Relaxed point defects in BaHfN2 (P4/nmm)

Each is one defect in a periodic cell, named by the atoms that it adds and removes. Nearby atoms may have rearranged, and its site needn't be the most stable one. Unless it was free, the lattice is the bulk crystal's, which may come from another functional.

One N vacancy (Ba16Hf16N31, charge +3), relaxed in r2SCAN+rVV10:
63
Lattice="-8.2458 -8.2458 0 8.2458 -8.2458 0 0 -8.2458 8.341" pbc="T T T"
Ba -1.064 -13.384 1.226
Ba -0.993 -9.287 1.231
Ba 7.18 -9.291 1.229
Ba -0.99 -5.142 1.232
Ba 3.087 -13.382 1.253
Ba -5.155 -9.296 1.251
Ba 3.098 -9.267 1.259
Ba 3.097 -5.161 1.256
N 1.005 -15.461 1.479
N -3.105 -11.343 1.517
N 1.043 -11.337 1.517
N 5.14 -11.334 1.514
N -3.052 -7.214 1.459
N 1.041 -7.214 1.467
N 5.153 -7.214 1.475
N 1.042 -3.091 1.517
Hf -3.116 -15.461 3.436
Hf 0.86 -15.461 3.418
Hf -2.923 -7.215 3.4
Hf 1.058 -7.214 3.428
Hf -7.218 -11.351 3.467
Hf -3.088 -11.349 3.466
Hf 1.029 -11.324 3.467
Hf 5.158 -11.327 3.464
N -1.057 -15.46 4.115
N -1.005 -7.215 4.088
N 1.118 -17.434 4.171
N 1.117 -13.487 4.172
N 5.062 -13.493 4.165
N -3.088 -13.394 4.165
N -5.154 -11.358 4.248
N -1.031 -11.335 4.165
N 3.092 -11.318 4.248
N 7.214 -11.341 4.165
N 1.027 -9.278 4.168
N 5.157 -9.282 4.166
N -3.185 -9.183 4.166
N 3.092 -7.215 4.164
N 1.027 -5.152 4.168
Hf 3.089 -17.684 4.93
Hf -1.05 -17.531 4.873
Hf -5.158 -13.424 4.899
Hf -1.05 -13.391 4.874
Hf 7.227 -13.397 4.872
Hf 3.091 -13.239 4.928
Hf -1.019 -9.279 4.87
Hf 3.088 -9.251 4.898
N -1.026 -21.656 6.82
N -1.034 -17.525 6.823
N -1.034 -13.399 6.824
N -1.024 -9.265 6.819
N -5.148 -17.512 6.859
N 3.091 -17.55 6.871
N -5.145 -13.409 6.86
N 3.092 -13.376 6.869
Ba 1.013 -19.619 7.105
Ba -3.091 -19.547 7.107
Ba -7.217 -15.458 7.085
Ba -3.104 -15.462 7.076
Ba 1.003 -15.461 7.082
Ba 5.172 -15.461 7.083
Ba -3.087 -11.374 7.103
Ba 1.014 -11.306 7.106

One N vacancy (Ba16Hf16N31, charge +1), relaxed in r2SCAN+rVV10:
63
Lattice="-8.2458 -8.2458 0 8.2458 -8.2458 0 0 -8.2458 8.341" pbc="T T T"
Ba 7.137 -9.356 1.249
Ba -1.103 -13.323 1.25
Ba 3.174 -13.321 1.254
Ba -5.066 -9.357 1.252
Ba -1.016 -9.262 1.271
Ba 3.086 -9.267 1.268
Ba -1.01 -5.17 1.271
Ba 3.08 -5.165 1.268
N 1.03 -11.351 1.49
N -3.092 -11.343 1.493
N 5.153 -11.339 1.493
N -3.11 -7.214 1.489
N 1.033 -7.217 1.493
N 5.167 -7.212 1.492
N 1.029 -3.074 1.491
Hf -3.083 -15.461 3.462
Hf -7.212 -11.333 3.46
Hf -3.089 -11.339 3.473
Hf 1.034 -11.345 3.46
Hf 5.156 -11.338 3.473
Hf -3.095 -7.216 3.458
Hf 1.034 -7.216 3.46
Hf 1.028 -15.462 3.566
N -3.089 -17.524 4.173
N 1.031 -17.506 4.172
N -1.014 -15.462 4.174
N 3.072 -15.462 4.16
N -3.089 -13.399 4.176
N 1.031 -13.419 4.166
N 5.152 -13.4 4.172
N -5.152 -11.337 4.17
N -1.029 -11.34 4.168
N 3.093 -11.341 4.171
N 7.215 -11.338 4.168
N -3.093 -9.277 4.169
N 1.032 -9.28 4.16
N -1.032 -7.216 4.151
N 3.098 -7.215 4.159
N 1.032 -5.152 4.159
Hf -1.036 -17.528 4.881
Hf 3.094 -17.526 4.877
Hf -5.16 -13.405 4.873
Hf -1.036 -13.395 4.88
Hf 3.094 -13.398 4.876
Hf 7.219 -13.406 4.871
Hf -1.027 -9.272 4.871
Hf 3.086 -9.272 4.873
N -1.011 -21.662 6.845
N -5.168 -17.505 6.847
N -1.034 -17.534 6.849
N 3.1 -17.524 6.846
N -5.167 -13.419 6.847
N -1.034 -13.389 6.849
N 3.101 -13.4 6.845
N -1.009 -9.261 6.844
Ba -3.097 -19.583 7.039
Ba -3.097 -11.336 7.038
Ba 1.03 -19.585 7.064
Ba -7.209 -15.46 7.095
Ba -3.086 -15.464 7.061
Ba 1.029 -15.46 7.09
Ba 5.154 -15.465 7.065
Ba 1.03 -11.343 7.065

One Ba vacancy (Ba15Hf16N32, charge -2), relaxed in r2SCAN+rVV10:
63
Lattice="-8.2458 -8.2458 0 8.2458 -8.2458 0 0 -8.2458 8.341" pbc="T T T"
Ba -0.923 -9.179 1.157
Ba 3 -9.179 1.155
Ba -0.925 -5.253 1.158
Ba 3.001 -5.254 1.155
Ba -1.038 -13.385 1.274
Ba 3.109 -13.393 1.277
Ba -5.137 -9.286 1.276
Ba 7.209 -9.293 1.274
N 1.028 -15.461 1.522
N -3.093 -11.337 1.484
N 1.031 -11.319 1.476
N 5.152 -11.339 1.484
N -3.071 -7.216 1.474
N 5.134 -7.216 1.474
N 1.031 -3.114 1.475
N 1.041 -7.215 1.622
Hf -3.087 -11.338 3.448
Hf 5.16 -11.338 3.448
Hf -3.096 -15.462 3.451
Hf 1.034 -15.462 3.504
Hf -7.21 -11.347 3.452
Hf 1.036 -11.33 3.452
Hf -3.08 -7.215 3.452
Hf 1.038 -7.216 3.552
N 1.032 -17.546 4.148
N -1.051 -15.461 4.143
N 3.115 -15.461 4.146
N 1.032 -13.378 4.148
N -5.137 -15.461 4.235
N -7.21 -13.388 4.23
N -3.086 -13.401 4.155
N 5.153 -13.403 4.16
N -5.152 -11.333 4.154
N -1.027 -11.34 4.155
N 3.094 -11.344 4.153
N 7.219 -11.337 4.156
N -3.093 -9.274 4.161
N 1.035 -9.289 4.229
N 5.16 -9.277 4.157
N -1.039 -7.215 4.215
Hf -1.025 -17.517 4.886
Hf 3.086 -17.517 4.887
Hf -5.144 -13.391 4.89
Hf -1.026 -13.405 4.884
Hf 3.087 -13.405 4.886
Hf 7.208 -13.392 4.886
Hf -1.038 -9.285 4.885
Hf 3.102 -9.286 4.888
N -1.146 -17.642 6.832
N 3.216 -17.644 6.832
N -1.146 -13.281 6.831
N 3.214 -13.278 6.832
N -1.02 -21.654 6.858
N -5.152 -17.522 6.861
N -5.152 -13.402 6.862
N -1.02 -9.268 6.857
Ba 1.029 -19.506 7.042
Ba -3.018 -15.462 7.042
Ba 5.069 -15.461 7.04
Ba 1.029 -11.414 7.041
Ba -3.088 -19.587 7.085
Ba -7.209 -15.462 7.091
Ba -3.089 -11.338 7.084

One Hf vacancy (Ba16Hf15N32, charge -4), loosely relaxed in r2SCAN+rVV10:
63
Lattice="-8.2458 -8.2458 0 8.2458 -8.2458 0 0 -8.2458 8.341" pbc="T T T"
N 1.022 -15.463 0.904
Ba -1.037 -9.281 1.256
Ba 3.105 -9.281 1.255
Ba -1.029 -5.148 1.255
Ba 3.099 -5.149 1.255
Ba -0.854 -13.57 1.364
Ba 2.928 -13.558 1.358
N -3.102 -11.33 1.437
N 5.145 -11.348 1.438
Ba -5.308 -9.115 1.358
Ba 7.384 -9.104 1.366
N 1.031 -11.369 1.502
N -3.126 -7.212 1.499
N 1.037 -7.217 1.489
N 5.19 -7.213 1.507
N 1.032 -3.056 1.502
Hf -3.09 -11.337 3.409
Hf 5.156 -11.338 3.411
Hf -3.093 -15.461 3.503
Hf -7.209 -11.343 3.499
Hf 1.037 -11.334 3.498
Hf -3.083 -7.215 3.497
Hf 1.033 -7.215 3.457
N -3.105 -13.379 4.119
N 5.171 -13.378 4.111
N -5.131 -11.353 4.12
N 7.196 -11.352 4.111
N -1.05 -11.324 4.11
N 3.114 -11.321 4.119
N -3.076 -9.298 4.113
N 5.14 -9.296 4.122
N -7.214 -13.403 4.181
N 1.032 -9.273 4.18
N -1.026 -7.215 4.18
N 3.089 -7.215 4.174
N 1.035 -17.703 4.439
N -1.207 -15.46 4.443
N 3.28 -15.461 4.444
N 1.034 -13.22 4.439
Hf 7.187 -13.371 4.849
Hf -1.058 -9.305 4.849
Hf -1.008 -17.502 4.895
Hf 3.071 -17.5 4.902
Hf -5.127 -13.374 4.852
Hf -1.008 -13.419 4.897
Hf 3.071 -13.421 4.897
Hf 3.118 -9.301 4.854
Ba 1.024 -15.46 6.702
N -1.075 -21.595 6.817
N -5.112 -17.558 6.823
Ba -7.216 -15.458 6.819
N -5.105 -13.363 6.821
N -1.069 -9.326 6.817
N -1.056 -17.561 6.886
N 3.135 -17.557 6.891
N -1.061 -13.361 6.888
N 3.14 -13.366 6.887
Ba -3.098 -19.58 7.104
Ba 1.034 -19.608 7.069
Ba -3.109 -15.465 7.067
Ba 5.182 -15.467 7.071
Ba -3.096 -11.332 7.105
Ba 1.033 -11.321 7.069

One interstitial Ba atom (Ba17Hf16N32, charge +2), loosely relaxed in r2SCAN+rVV10:
65
Lattice="-8.2458 -8.2458 0 8.2458 -8.2458 0 0 -8.2458 8.341" pbc="T T T"
Ba -1.001 -13.392 1.248
Ba 7.251 -9.285 1.248
Ba -1.052 -9.289 1.259
Ba 3.092 -9.156 1.266
Ba 3.096 -5.278 1.266
Ba -1.057 -5.145 1.258
N 0.968 -15.46 1.439
N -3.029 -7.219 1.436
Ba 3.096 -12.859 1.505
N -3.093 -11.494 1.533
N 1.026 -11.187 1.533
N 5.155 -11.182 1.533
Ba -5.154 -9.82 1.509
N 0.977 -7.215 1.518
N 5.203 -7.217 1.522
N 1.026 -3.249 1.533
Hf 1.071 -15.462 3.411
Hf -3.139 -7.217 3.412
Hf -3.05 -15.462 3.488
Hf -7.233 -11.439 3.502
Hf -3.072 -11.438 3.502
Hf 1.013 -11.24 3.502
Hf 5.174 -11.241 3.503
Hf 0.993 -7.217 3.483
N 1.075 -17.566 4.044
N 1.076 -13.359 4.043
N 5.101 -13.362 4.044
N -3.144 -9.318 4.046
N -5.156 -11.411 4.147
N 3.09 -11.267 4.147
N 3.092 -7.216 4.127
N -0.958 -15.462 4.2
N 3.088 -15.462 4.202
N -1.032 -11.339 4.166
N 7.214 -11.34 4.166
N -1.102 -7.217 4.185
N -3.053 -17.476 4.293
N -7.257 -13.451 4.299
N -3.051 -13.448 4.294
N 0.989 -9.228 4.296
Hf -0.937 -17.544 4.838
Hf -0.936 -13.38 4.839
Hf 7.111 -13.381 4.833
Hf -1.133 -9.298 4.833
Hf 3.086 -17.563 4.852
Hf -5.155 -13.444 4.926
Hf 3.087 -13.362 4.853
Hf 3.089 -9.234 4.925
N -1.183 -21.639 6.802
N 3.093 -17.569 6.817
N -0.879 -17.527 6.806
Ba -7.768 -15.465 6.827
Ba -2.547 -15.458 6.844
N -0.876 -13.396 6.807
N 3.09 -13.353 6.818
N -1.189 -9.287 6.802
N -5.15 -17.587 6.899
N -5.156 -13.339 6.9
Ba -3.086 -19.56 7.083
Ba 1.018 -19.609 7.086
Ba 1.154 -15.463 7.071
Ba 5.031 -15.457 7.071
Ba -3.091 -11.373 7.086
Ba 1.017 -11.308 7.086
Ba -5.159 -15.462 8.338

One interstitial Hf atom (Ba16Hf17N32, charge +4), relaxed in r2SCAN+rVV10:
65
Lattice="-8.2458 -8.2458 0 8.2458 -8.2458 0 0 -8.2458 8.341" pbc="T T T"
N 1.451 -15.463 1.278
Ba -1.016 -13.37 1.258
Ba -1.04 -9.302 1.262
Ba 7.225 -9.307 1.258
Ba 3.102 -9.135 1.27
N -3.514 -7.217 1.28
Ba 3.096 -5.298 1.27
Ba -1.036 -5.131 1.263
Ba 3.09 -12.818 1.457
Ba -5.152 -9.861 1.458
N 0.897 -7.219 1.509
N 5.278 -7.214 1.509
N -3.08 -11.57 1.552
N 1.014 -11.108 1.555
N 5.165 -11.112 1.552
N 1.014 -3.321 1.555
Hf 1.198 -15.462 3.33
Hf -3.266 -7.217 3.331
Hf -2.997 -15.462 3.475
Hf -7.217 -11.486 3.525
Hf -3.088 -11.484 3.523
Hf 1.029 -11.193 3.525
Hf 5.158 -11.195 3.522
Hf 0.942 -7.216 3.475
N 1.121 -17.574 3.952
N 1.122 -13.35 3.952
N 5.056 -13.353 3.951
N -3.189 -9.327 3.953
N 3.093 -7.216 4.024
N -0.868 -15.462 4.078
N -1.194 -7.216 4.06
N -1.032 -11.338 4.167
N 7.213 -11.341 4.167
N 3.085 -15.462 4.308
N -5.156 -11.503 4.265
N 3.09 -11.176 4.266
N -3.043 -17.431 4.385
N -7.264 -13.497 4.394
N -3.043 -13.493 4.386
N 0.983 -9.181 4.393
Hf -0.89 -17.53 4.816
Hf -0.89 -13.395 4.816
Hf 7.066 -13.399 4.813
Hf -1.179 -9.279 4.813
Hf 3.087 -17.615 4.862
Hf 3.087 -13.309 4.862
Hf -5.156 -13.572 5.008
Hf 3.091 -9.106 5.008
N -1.266 -21.636 6.782
N 3.082 -17.65 6.828
N -0.804 -17.545 6.787
N -0.807 -13.38 6.787
N 3.087 -13.275 6.828
N -1.262 -9.288 6.782
Ba -7.798 -15.46 6.88
Ba -2.508 -15.463 6.88
Ba -3.07 -19.572 7.077
Ba 1 -19.596 7.079
N -5.15 -17.103 7.06
Ba 1.173 -15.46 7.069
Ba 5.013 -15.466 7.068
N -5.149 -13.821 7.06
Ba -3.071 -11.348 7.076
Ba 1.001 -11.334 7.078
Hf -5.151 -15.462 8.339

Ba in place of one Hf atom (Ba17Hf15N32, charge -2), loosely relaxed in r2SCAN+rVV10:
64
Lattice="-8.2458 -8.2458 0 8.2458 -8.2458 0 0 -8.2458 8.341" pbc="T T T"
N 1.224 -15.45 0.77
Ba -1.03 -13.396 1.141
Ba 3.079 -13.438 1.129
Ba 7.229 -9.283 1.14
Ba -5.184 -9.237 1.127
Ba -1.027 -9.279 1.299
Ba 3.079 -9.28 1.293
Ba -1.043 -5.151 1.298
Ba 3.095 -5.15 1.293
N -3.065 -11.357 1.447
N 5.181 -11.307 1.449
N 1.037 -11.439 1.525
N -3.136 -7.221 1.516
N 1.044 -7.209 1.46
N 5.313 -7.22 1.535
N 1.037 -3 1.525
Ba 0.997 -15.462 3.21
Hf -3.087 -11.336 3.422
Hf 5.158 -11.341 3.424
Hf 1.033 -7.215 3.432
Hf -3.068 -15.461 3.518
Hf 1.029 -11.356 3.507
Hf -7.216 -11.32 3.508
Hf -3.106 -7.216 3.499
N -3.101 -13.374 4.14
N 5.161 -13.383 4.142
N 7.19 -11.351 4.147
N -5.135 -11.342 4.132
N -1.056 -11.327 4.148
N 3.11 -11.334 4.134
N -3.085 -9.295 4.142
N 1.029 -9.283 4.129
N 5.144 -9.302 4.14
N -1.039 -7.215 4.124
N 3.097 -7.215 4.13
N 1.029 -5.148 4.13
N 3.254 -15.462 4.522
N 1.021 -17.702 4.56
N -1.229 -15.461 4.601
N 1.021 -13.221 4.56
Hf -5.136 -13.373 4.823
Hf 7.19 -13.384 4.832
Hf -1.055 -9.292 4.831
Hf 3.109 -9.303 4.823
Hf -1.069 -17.558 4.99
Hf 3.111 -17.546 4.971
Hf -1.069 -13.365 4.99
Hf 3.111 -13.378 4.969
Ba -7.213 -15.466 6.746
N -1.065 -21.613 6.796
N -5.101 -17.582 6.781
N -5.107 -13.34 6.78
N -1.073 -9.309 6.795
N 3.165 -17.58 6.95
Ba 1.009 -15.466 6.905
N 3.158 -13.342 6.948
N -1.106 -17.607 6.964
N -1.099 -13.315 6.964
Ba -3.099 -19.594 7.069
Ba 1.018 -19.59 7.061
Ba -3.134 -15.456 7.062
Ba 5.133 -15.456 7.062
Ba -3.101 -11.339 7.071
Ba 1.017 -11.321 7.06

Hf in place of one Ba atom (Ba15Hf17N32, charge +2), loosely relaxed in r2SCAN+rVV10:
64
Lattice="-8.2458 -8.2458 0 8.2458 -8.2458 0 0 -8.2458 8.341" pbc="T T T"
Ba 3.06 -9.281 1.237
N 0.88 -7.333 1.154
Ba -1.067 -5.16 1.232
Ba 3.075 -5.168 1.192
Ba -1.074 -13.422 1.263
Ba 3.089 -13.396 1.288
Ba -1.166 -9.398 1.314
Ba -5.203 -9.288 1.263
Ba 7.235 -9.252 1.26
N 1.036 -15.416 1.399
N 0.955 -11.337 1.474
N 5.176 -11.284 1.453
N -3.102 -7.268 1.477
N 5.097 -7.209 1.486
N 1.038 -3.128 1.488
N -3.164 -11.381 1.628
Hf 0.975 -7.252 3.299
Hf 1.044 -15.427 3.363
Hf 0.996 -11.331 3.441
Hf 5.173 -11.299 3.443
Hf -3.1 -7.229 3.444
Hf -3.124 -15.451 3.454
Hf -7.221 -11.35 3.456
Hf -3.138 -11.365 3.6
N 1.016 -17.49 4.018
N -1.022 -15.458 4.015
N 3.019 -7.228 4.037
N 0.999 -5.203 4.04
N 3.083 -15.441 4.064
N 1.027 -13.389 4.079
N 5.152 -13.379 4.103
N 3.088 -11.321 4.094
N 0.99 -9.252 4.074
N -1.023 -7.23 4.08
N -1.016 -19.531 4.241
N -3.062 -17.488 4.257
N -1.046 -11.386 4.321
N -3.161 -9.268 4.324
N -3.089 -13.44 4.354
N -5.213 -11.31 4.356
Hf 3.086 -13.383 4.828
Hf 7.204 -13.401 4.827
Hf 3.064 -9.266 4.826
Hf -0.956 -17.426 4.87
Hf 2.933 -17.379 4.926
Hf -0.918 -13.535 4.926
Hf -5.2 -13.422 4.884
Hf -1.064 -9.287 4.901
N -1.052 -21.628 6.799
N -5.159 -17.531 6.796
N 3.218 -13.243 6.794
N -0.683 -17.149 6.89
N 2.503 -16.954 6.872
N -0.496 -13.963 6.872
N -5.191 -13.408 6.859
N -1.075 -9.297 6.866
Ba -3.133 -19.603 7.042
Ba -7.253 -15.487 7.041
Ba -3.109 -11.348 7.034
Ba 0.977 -19.629 7.085
Ba -3.174 -15.482 7.089
Ba 5.08 -15.393 7.075
Ba 1.048 -11.384 7.077
Hf 0.745 -15.733 7.378
